Relaxed surfaces of RhSbS (P213)

Miller indices refer to the conventional cell with roughly a = 6.0 Å. A slab's termination, or an adsorbate's site, needn't be the most stable one. Unless it was free, the lattice is the bulk crystal's, which may come from another functional.

A (100) slab (8 Rh, 8 S and 8 Sb atoms), relaxed in r2SCAN:
24
Lattice="6.0693 0 0 0 6.0693 0 0 0 24.9056" pbc="T T F"
Sb 0.836 3.873 7.15
S 2.349 0.811 7.318
Rh 3.116 2.946 7.947
Rh 0.189 0.058 8.176
S 5.413 2.343 8.532
Sb 3.813 5.345 8.608
Sb 2.306 2.266 10.223
S 0.718 5.303 10.213
Rh 6.008 3.081 10.856
Rh 2.991 5.963 11.003
S 3.759 3.724 11.636
Sb 5.349 0.704 11.661
Sb 0.72 3.738 13.245
S 2.311 0.689 13.269
Rh 3.078 2.928 13.902
Rh 0.061 0.047 14.049
S 5.351 2.269 14.692
Sb 3.763 5.301 14.683
Sb 2.256 2.31 16.298
S 0.656 5.378 16.373
Rh 5.88 3.093 16.73
Rh 2.954 5.981 16.959
S 3.72 3.845 17.588
Sb 5.233 0.838 17.755

A (110) slab (12 Rh, 12 S and 12 Sb atoms), relaxed in r2SCAN:
36
Lattice="6.0693 0 0 0 8.5833 0 0 0 27.0851" pbc="T T F"
S 0.759 1.346 7.25
S 5.303 5.612 8.125
Rh 3.185 6.464 8.18
Rh 2.822 1.85 8.378
Sb 0.876 7.555 8.351
Sb 2.262 4.242 9.08
Sb 5.301 2.096 9.173
Rh 6.023 4.417 10.238
Sb 3.811 7.572 10.341
S 2.323 1.002 10.427
Rh 0.079 0.023 10.53
S 3.711 4.289 11.236
S 0.721 6.407 11.474
Rh 3.097 2.154 12.375
Sb 0.72 3.202 12.431
Rh 2.956 6.321 12.44
S 5.354 1.166 12.52
Sb 5.325 6.433 13.498
Sb 2.29 0.004 13.588
Rh 5.991 0.117 14.645
S 2.319 5.272 14.565
Sb 3.755 3.235 14.654
Rh 0.062 4.284 14.71
S 3.756 0.031 15.611
S 0.677 2.148 15.85
Rh 3.113 6.415 16.555
S 5.357 5.435 16.658
Sb 0.776 7.449 16.744
Rh 2.988 2.021 16.847
Sb 2.267 4.341 17.912
Sb 5.297 2.195 18.005
Rh 5.856 4.588 18.707
Sb 3.91 7.466 18.734
Rh 0.15 8.557 18.905
S 2.268 0.825 18.96
S 3.794 5.092 19.835

A (201) slab (16 Rh, 16 S and 16 Sb atoms), relaxed in r2SCAN:
48
Lattice="6.0693 0 0 0 13.5714 0 0 0 24.5934" pbc="T T F"
Sb 0.78 9.137 7.141
Sb 6.041 12.821 7.153
Rh 3.156 8.112 7.587
S 5.339 7.273 7.836
Rh 5.676 1.624 7.903
S 0.924 3.587 7.956
S 3.547 1.526 8.507
S 2.194 11.951 8.606
Rh 3.022 3.813 9.023
Rh 0.017 10.953 8.967
Sb 2.287 6.389 9.213
Sb 3.694 9.959 9.176
Sb 5.435 4.344 9.819
Sb 0.642 0.975 10.085
Rh 6.01 6.871 10.172
Rh 3.01 13.55 10.226
S 0.637 9.2 10.605
S 5.246 12.611 10.64
S 3.744 7.09 11.131
S 2.405 3.667 11.275
Rh 2.883 9.425 11.594
Rh 0.094 2.765 11.784
Sb 3.792 1.722 12.007
Sb 2.226 11.883 12.048
Sb 5.261 9.832 12.546
Sb 0.758 6.421 12.586
Rh 3.129 5.378 12.809
Rh 5.918 12.289 13
S 5.44 4.476 13.319
S 0.71 1.053 13.463
S 2.211 9.103 13.953
S 3.671 12.514 13.989
Rh 2.976 1.272 14.421
Rh 6.045 8.165 14.368
Sb 3.676 7.168 14.508
Sb 2.401 3.799 14.774
Sb 5.321 1.754 15.38
Sb 0.659 11.755 15.418
Rh 6.057 4.33 15.571
Rh 3.052 10.762 15.626
S 5.229 9.763 15.987
S 0.513 6.617 16.086
S 3.959 4.555 16.637
Rh 2.641 6.519 16.69
S 2.304 0.87 16.757
Rh 0.121 0.031 17.007
Sb 3.007 8.894 17.44
Sb 3.815 12.577 17.453

A (211) slab (20 Rh, 20 S and 20 Sb atoms), relaxed in r2SCAN with the first 24 atoms held:
60
Lattice="8.5833 0 0 0 10.5124 0 0 0 26.242" pbc="T T F"
S 3.284 1.341 10.947
Sb 1.112 9.182 10.887
Rh 4.197 6.969 11.474
Rh 0 6.969 11.639
Sb 5.325 2.174 12.126
S 7.445 4.845 12.186
S 0 1.341 12.693
Rh 6.532 10.474 12.713
Rh 2.146 0.116 12.768
Sb 2.146 3.99 12.768
S 2.146 6.491 12.768
Sb 4.292 9.182 12.813
Sb 5.404 5.678 13.364
S 7.575 8.349 13.425
Rh 8.488 3.465 13.952
Rh 4.292 3.465 14.116
Sb 1.034 9.182 14.603
S 3.154 1.341 14.664
Sb 6.438 0.486 15.246
S 6.438 2.987 15.246
Rh 2.241 6.969 15.191
Rh 6.438 7.125 15.246
S 4.292 8.349 15.171
Sb 0 5.678 15.291
S 7.069 0.801 7.143
Sb 5.373 9.301 7.052
Sb 2.154 0.444 7.692
S 0.049 8.359 7.724
Sb 4.29 6.004 7.813
S 2.962 2.921 7.894
Rh 6.603 7.131 7.853
Rh 2.103 7.313 8.077
S 7.543 4.955 8.43
Sb 5.348 1.99 8.569
Rh 8.478 10.498 8.975
Rh 4.223 10.32 9.195
Sb 0.983 5.635 9.634
S 3.158 8.292 9.784
S 4.341 4.909 10.147
Rh 2.348 3.475 10.205
Sb 0.058 2.2 10.263
Rh 6.457 3.646 10.252
Sb 6.453 7.529 10.315
S 6.446 9.992 10.335
Sb 1.082 2.147 15.828
S 3.378 4.846 15.847
Rh 4.14 10.502 16.448
Rh 8.577 10.438 16.606
S 7.432 8.379 17.116
Sb 5.432 5.677 17.182
Rh 2.022 3.87 17.401
Rh 6.514 3.238 17.581
Sb 2.162 7.411 17.706
Rh 8.384 6.192 17.789
S 2.063 9.931 17.757
Sb 4.068 2.264 17.883
S 7.351 1.11 18.304
Sb 5.449 9.404 18.375
S 0.019 4.055 18.509
Rh 4.345 7.123 18.95
